Relaxed surfaces of Sr3Ca5Mn8O24 (Pmc21)

Miller indices refer to the conventional cell with roughly a = 30.0 Å, b = 5.3 Å, c = 5.3 Å. A slab's termination, or an adsorbate's site, needn't be the most stable one. Unless it was free, the lattice is the bulk crystal's, which may come from another functional.

A (100) slab (10 Ca, 16 Mn, 48 O and 6 Sr atoms), relaxed in r2SCAN+U with the first 52 atoms held:
80
Lattice="5.3036 0 0 0 5.3101 0 0 0 43.5829" pbc="T T F"
O 2.497 1.529 11.831
O 2.806 4.184 11.831
Ca 3.954 0.214 13.456
O 4.315 2.643 13.487
Ca 1.349 2.869 13.456
O 0.989 5.298 13.487
O 2.452 1.567 15.062
O 2.851 4.222 15.062
Mn 1.334 0.041 15.336
Mn 3.97 2.696 15.336
O 5.105 1.176 15.593
O 0.199 3.831 15.593
O 1.704 0.111 17.182
Ca 1.289 2.499 17.176
O 3.6 2.766 17.182
Ca 4.014 5.154 17.176
O 5.109 1.18 18.754
O 0.194 3.835 18.754
Mn 1.326 0.043 19.031
Mn 3.978 2.698 19.031
O 2.458 1.561 19.306
O 2.846 4.216 19.306
Ca 3.943 0.242 20.879
O 4.358 2.63 20.879
Ca 1.361 2.897 20.879
O 0.946 5.285 20.879
O 2.458 1.561 22.452
O 2.846 4.216 22.452
Mn 1.326 0.043 22.727
Mn 3.978 2.698 22.727
O 5.109 1.18 23.004
O 0.194 3.835 23.004
O 1.704 0.111 24.575
Ca 1.289 2.499 24.582
O 3.6 2.766 24.575
Ca 4.014 5.154 24.582
O 5.105 1.176 26.164
O 0.199 3.831 26.164
Mn 1.334 0.041 26.422
Mn 3.97 2.696 26.422
O 2.452 1.567 26.695
O 2.851 4.222 26.695
Ca 3.954 0.214 28.302
O 4.315 2.643 28.271
Ca 1.349 2.869 28.302
O 0.989 5.298 28.271
O 2.497 1.529 29.927
O 2.806 4.184 29.927
Mn 1.307 0.06 30.122
Mn 3.997 2.715 30.122
O 5.152 1.225 30.286
O 0.151 3.88 30.286
O 2.633 1.377 7.529
O 2.626 3.955 7.542
Mn 1.275 0.01 7.661
O 5.235 1.354 7.754
Mn 3.942 2.673 7.817
O 5.239 3.982 7.766
Sr 1.277 2.644 9.626
O 3.779 2.677 9.623
Sr 3.978 5.304 9.641
O 1.492 0.046 9.778
O 5.131 1.233 11.448
O 0.131 3.87 11.443
Mn 1.312 0.06 11.608
Mn 3.993 2.713 11.671
O 1.459 0.038 32.046
O 3.845 2.693 32.046
Sr 1.321 2.654 32.053
Sr 3.983 5.309 32.053
Mn 1.333 0.022 34.019
O 0.015 1.366 33.955
Mn 3.97 2.677 34.019
O 5.288 4.021 33.955
O 2.671 1.332 34.065
O 2.633 3.987 34.065
Sr 3.987 0.019 35.757
Sr 1.316 2.674 35.757
O 1.285 0.022 35.918
O 4.019 2.677 35.918

A (100) slab (10 Ca, 16 Mn, 48 O and 6 Sr atoms), relaxed in r2SCAN+U with the first 50 atoms held:
80
Lattice="5.3036 0 0 0 5.3101 0 0 0 43.6056" pbc="T T F"
O 2.452 1.567 13.086
O 2.851 4.222 13.086
Mn 1.334 0.041 13.359
Mn 3.97 2.696 13.359
O 5.105 1.176 13.617
O 0.199 3.831 13.617
O 1.704 0.111 15.206
Ca 1.289 2.499 15.199
O 3.6 2.766 15.206
Ca 4.014 5.154 15.199
O 5.109 1.18 16.777
O 0.194 3.835 16.777
Mn 1.326 0.043 17.054
Mn 3.978 2.698 17.054
O 2.458 1.561 17.329
O 2.846 4.216 17.329
Ca 3.943 0.242 18.902
O 4.358 2.63 18.902
Ca 1.361 2.897 18.902
O 0.946 5.285 18.902
O 2.458 1.561 20.475
O 2.846 4.216 20.475
Mn 1.326 0.043 20.75
Mn 3.978 2.698 20.75
O 5.109 1.18 21.027
O 0.194 3.835 21.027
O 1.704 0.111 22.599
Ca 1.289 2.499 22.605
O 3.6 2.766 22.599
Ca 4.014 5.154 22.605
O 5.105 1.176 24.188
O 0.199 3.831 24.188
Mn 1.334 0.041 24.445
Mn 3.97 2.696 24.445
O 2.452 1.567 24.719
O 2.851 4.222 24.719
Ca 3.954 0.214 26.325
O 4.315 2.643 26.294
Ca 1.349 2.869 26.325
O 0.989 5.298 26.294
O 2.497 1.529 27.95
O 2.806 4.184 27.95
Mn 1.307 0.06 28.145
Mn 3.997 2.715 28.145
O 5.152 1.225 28.31
O 0.151 3.88 28.31
O 1.477 0.036 30.071
Sr 3.985 0.002 30.104
Sr 1.319 2.657 30.104
O 3.826 2.691 30.071
O 1.44 0.054 7.712
O 3.863 2.709 7.712
Sr 1.339 2.647 7.828
Sr 3.964 5.302 7.828
O 5.15 1.232 9.487
O 0.154 3.887 9.487
Mn 1.313 0.059 9.614
Mn 3.99 2.714 9.614
O 2.488 1.549 9.797
O 2.815 4.205 9.797
Ca 3.966 0.219 11.515
O 4.296 2.647 11.512
Ca 1.337 2.874 11.515
O 1.008 5.302 11.512
O 0.03 1.391 31.918
Mn 3.968 2.672 31.946
O 5.258 4.027 31.919
Mn 1.325 0.017 32.018
O 2.706 1.309 32.096
O 2.619 3.947 32.098
O 1.229 0.016 33.841
Sr 3.975 0.007 33.955
Sr 1.35 2.661 33.961
O 4.098 2.667 33.994
Mn 3.991 2.665 35.802
O 2.697 1.356 35.888
O 2.703 3.982 35.888
Mn 1.36 0.01 35.961
O 0.001 1.371 36.039
O 0.007 3.957 36.038

A (001) slab (20 Ca, 32 Mn, 96 O and 12 Sr atoms), relaxed in r2SCAN+U with the first 64 atoms held:
160
Lattice="5.3036 0 0 0 30.0082 0 0 0 25.9924" pbc="T T F"
Ca 4.014 11.301 11.495
Ca 4.014 18.707 11.495
O 0.989 7.612 11.638
O 0.946 15.004 11.625
O 0.989 22.396 11.638
O 1.219 0 11.671
Sr 3.975 0 11.667
Mn 1.331 1.919 11.672
O 1.477 3.835 11.686
Sr 3.985 3.802 11.652
Mn 1.307 5.761 11.71
Mn 1.334 9.461 11.691
Mn 1.326 13.156 11.693
Mn 1.326 16.852 11.693
Mn 1.334 20.547 11.691
Mn 1.307 24.247 11.71
O 1.477 26.173 11.686
Sr 3.985 26.206 11.652
Mn 1.331 28.089 11.672
O 1.704 11.308 11.761
O 1.704 18.7 11.761
Ca 3.954 7.581 11.864
Ca 3.943 15.004 11.892
Ca 3.954 22.427 11.864
O 5.105 9.719 12.826
O 5.109 12.879 12.83
O 5.109 17.129 12.83
O 5.105 20.29 12.826
O 5.152 5.596 12.875
O 5.152 24.412 12.875
O 2.668 1.825 12.982
O 0.011 1.999 13.01
O 0.011 28.009 13.01
O 2.668 28.183 12.982
O 2.497 5.956 13.179
O 2.452 9.188 13.217
O 2.458 13.431 13.211
O 2.458 16.577 13.211
O 2.452 20.82 13.217
O 2.497 24.052 13.179
Ca 1.289 11.301 14.15
Ca 1.289 18.707 14.15
Sr 1.329 0 14.322
O 4.085 0 14.326
Mn 3.973 1.919 14.327
Sr 1.319 3.802 14.307
O 3.826 3.835 14.341
O 4.315 7.612 14.293
Mn 3.97 9.461 14.346
Mn 3.978 13.156 14.348
O 4.358 15.004 14.28
Mn 3.978 16.852 14.348
Mn 3.97 20.547 14.346
O 4.315 22.396 14.293
Sr 1.319 26.206 14.307
O 3.826 26.173 14.341
Mn 3.973 28.089 14.327
Mn 3.997 5.761 14.365
O 3.6 11.308 14.416
O 3.6 18.7 14.416
Mn 3.997 24.247 14.365
Ca 1.349 7.581 14.52
Ca 1.361 15.004 14.547
Ca 1.349 22.427 14.52
O 0.117 1.925 7.856
O 0.117 28.083 7.856
O 2.438 5.878 8.056
O 2.396 9.329 8.089
O 2.393 13.274 8.087
O 2.392 16.735 8.087
O 2.396 20.679 8.089
O 2.438 24.13 8.056
Sr 1.301 0 8.947
O 3.893 0 8.949
Sr 1.328 3.821 8.895
O 3.904 3.837 8.917
Ca 1.406 11.301 8.904
O 4.283 15.004 8.937
Ca 1.406 18.707 8.904
Sr 1.327 26.188 8.895
O 3.904 26.171 8.917
Mn 4.159 1.924 9.015
O 4.278 7.598 8.962
O 4.278 22.41 8.962
Mn 4.159 28.084 9.015
Mn 3.795 5.781 9.103
Mn 3.782 9.393 9.106
O 3.82 11.303 9.059
Mn 3.779 13.207 9.105
Mn 3.779 16.801 9.105
O 3.82 18.705 9.059
Mn 3.781 20.615 9.106
Mn 3.794 24.227 9.103
Ca 1.291 7.589 9.204
Ca 1.277 15.004 9.205
Ca 1.291 22.42 9.204
O 0.284 9.665 10.143
O 0.275 12.935 10.146
O 0.275 17.073 10.146
O 0.284 20.343 10.143
O 2.487 1.893 10.2
O 0.228 5.603 10.172
O 0.228 24.405 10.172
O 2.487 28.115 10.2
O 5.154 1.94 10.483
O 5.154 28.068 10.483
O 2.889 5.941 10.641
O 2.889 24.067 10.641
O 2.936 9.233 10.671
O 2.924 13.385 10.663
O 2.924 16.623 10.663
O 2.936 20.775 10.671
O 0.245 5.668 15.44
O 0.283 9.653 15.372
O 0.27 12.92 15.38
O 0.27 17.088 15.38
O 0.283 20.355 15.372
O 0.245 24.34 15.44
O 2.493 1.832 15.519
O 2.493 28.176 15.519
O 5.144 1.994 15.796
O 5.144 28.014 15.796
O 2.901 5.86 15.893
O 2.928 9.266 15.89
O 2.923 13.372 15.898
O 2.923 16.636 15.898
O 2.928 20.742 15.89
O 2.901 24.149 15.893
Ca 3.928 11.304 16.839
Ca 3.928 18.704 16.839
Mn 1.137 9.505 16.936
Mn 1.122 13.1 16.938
Mn 1.122 16.908 16.938
Mn 1.137 20.503 16.936
Sr 3.969 0 17.009
Mn 1.516 1.905 16.997
Mn 1.12 5.725 16.983
O 1.291 7.606 17.008
O 1.157 15.004 16.981
O 1.291 22.402 17.008
Mn 1.12 24.283 16.983
Mn 1.517 28.103 16.997
O 1.179 0 17.07
O 1.364 3.833 17.114
Sr 3.959 3.827 17.068
Ca 4.035 7.607 17.067
O 1.622 11.304 17.109
Ca 4.051 15.004 17.137
O 1.622 18.705 17.109
Ca 4.035 22.401 17.066
O 1.364 26.175 17.115
Sr 3.959 26.181 17.068
O 5.041 9.545 17.934
O 5.04 20.463 17.934
O 5.041 13.034 17.959
O 5.041 16.974 17.959
O 2.792 1.887 18.135
O 5.088 5.758 18.068
O 5.088 24.25 18.067
O 2.792 28.121 18.135

A (110) slab (20 Ca, 32 Mn, 96 O and 12 Sr atoms), relaxed in r2SCAN+U with the first 76 atoms held:
160
Lattice="5.3101 0 0 0 30.4732 0 0 0 28.6903" pbc="T T F"
O 3.987 0.416 12.035
O 2.643 21.304 12.046
O 1.332 0.41 12.068
Mn 0.041 8.162 12.082
Mn 2.715 23.181 12.056
O 2.691 25.108 12.223
O 3.835 15.911 12.295
Ca 2.499 9.981 12.359
Sr 0.002 25.113 12.385
O 1.176 19.092 12.458
O 1.529 4.508 12.618
Mn 0.043 11.801 12.718
O 5.285 13.687 12.665
Mn 2.677 26.969 12.701
O 0.111 9.916 12.768
O 3.831 19.022 12.849
O 4.184 4.454 12.923
Sr 0.017 28.858 13.037
O 1.567 7.698 13.137
Ca 2.897 13.615 13.074
O 2.676 28.839 13.145
O 1.225 23.142 13.222
Mn 2.677 0.275 13.368
Mn 0.043 15.441 13.361
O 4.222 7.628 13.529
O 3.88 23.09 13.52
O 2.691 2.188 13.558
Ca 2.499 17.274 13.648
Sr 0.002 2.127 13.708
O 1.561 11.875 13.88
Mn 0.041 19.078 14.012
O 5.298 20.959 13.994
O 1.36 26.656 14.008
O 4.015 26.66 13.986
Mn 2.715 4.055 14.061
O 0.111 17.196 14.055
Ca 0.214 5.854 14.336
O 4.216 11.808 14.262
O 1.561 14.973 14.428
Ca 2.869 20.927 14.354
O 2.766 9.586 14.635
Mn 0.06 22.727 14.629
O 1.36 0.121 14.704
O 4.015 0.125 14.682
O 2.643 5.822 14.696
Mn 2.696 7.703 14.678
O 4.216 14.906 14.81
Ca 5.154 9.507 15.042
Sr 2.657 24.654 14.982
O 0.036 24.594 15.132
O 1.225 3.691 15.17
O 1.567 19.153 15.161
Mn 2.698 11.34 15.329
Mn 0.022 26.506 15.322
O 3.88 3.639 15.468
O 0.021 28.415 15.546
Ca 0.242 13.166 15.617
O 4.222 19.083 15.554
Sr 2.672 28.396 15.654
O 1.176 7.759 15.841
O 1.529 22.327 15.768
O 2.766 16.865 15.922
O 2.63 13.094 16.025
Mn 2.698 14.98 15.973
Mn 0.022 30.285 15.99
O 4.184 22.273 16.072
O 3.831 7.69 16.232
Sr 2.657 1.668 16.305
Ca 5.154 16.8 16.331
O 1.18 10.87 16.395
O 0.036 1.673 16.467
Mn 0.06 3.6 16.634
O 5.298 5.478 16.644
Mn 2.696 18.62 16.608
O 3.987 26.371 16.623
O 1.332 26.365 16.655
O 3.335 4.107 7.521
Sr 5.284 2.781 8.283
O 4.357 8.8 8.518
Mn 2.75 5.089 8.754
O 0.035 26.833 8.865
O 2.563 6.959 9.065
Ca 0.209 6.964 9.237
O 4.329 12.563 9.214
O 1.115 4.73 9.277
O 1.347 1.14 9.457
O 4.042 1.144 9.465
Mn 2.935 8.722 9.516
O 2.596 10.553 9.472
Ca 0.102 10.544 9.627
O 4.308 15.998 9.747
O 3.802 4.655 10.127
O 0.051 29.338 10.106
Mn 2.935 12.266 10.187
Mn 0.02 27.613 10.232
Sr 2.691 29.647 10.245
O 4.258 19.836 10.431
Ca 0.194 14.138 10.452
Mn 0.046 0.85 10.628
O 1.112 8.669 10.602
O 2.594 14.072 10.601
O 2.572 17.791 10.693
Mn 2.923 15.957 10.778
Ca 0.017 17.772 10.952
O 4.079 23.254 10.956
Sr 2.697 2.551 11.076
O 3.74 8.505 11.098
O 0.084 2.65 11.164
O 1.137 11.877 11.19
O 1.311 27.289 11.349
O 3.97 27.368 11.289
Mn 0.079 4.517 11.35
O 0.031 6.406 11.394
Mn 2.884 19.515 11.438
O 3.764 11.748 11.675
Ca 5.261 21.43 11.748
Ca 2.898 6.287 11.858
O 1.149 15.929 11.905
O 3.804 10.853 16.786
Ca 0.243 20.494 16.832
Ca 2.606 5.351 16.942
O 1.109 15.033 17.015
Mn 0.229 7.266 17.252
O 2.686 20.375 17.296
Mn 2.734 22.264 17.34
O 3.966 29.965 17.341
O 1.315 29.887 17.401
O 3.792 14.904 17.5
O 2.739 24.131 17.526
O 1.085 18.277 17.593
Sr 0.042 24.23 17.614
O 1.424 3.527 17.734
Ca 2.672 9.009 17.738
Mn 0.268 10.824 17.912
O 5.227 8.99 17.997
O 5.249 12.709 18.089
O 3.767 18.112 18.088
Mn 2.701 25.931 18.062
Ca 2.849 12.643 18.238
O 1.603 6.945 18.259
Sr 0.036 27.607 18.445
Mn 0.28 14.515 18.503
Mn 2.675 29.641 18.458
O 1.147 22.127 18.563
O 2.706 27.917 18.585
O 1.653 10.783 18.943
Ca 2.757 16.237 19.063
O 5.251 16.228 19.218
Mn 0.28 18.059 19.174
O 1.387 25.637 19.226
O 4.002 25.642 19.233
O 3.77 22.051 19.413
O 1.674 14.218 19.476
Ca 2.864 19.817 19.454
O 5.218 19.822 19.626
O 2.69 30.421 19.825
Mn 0.095 21.692 19.936
O 1.702 17.982 20.172
Sr 2.629 24 20.408
O 0.68 22.674 21.169
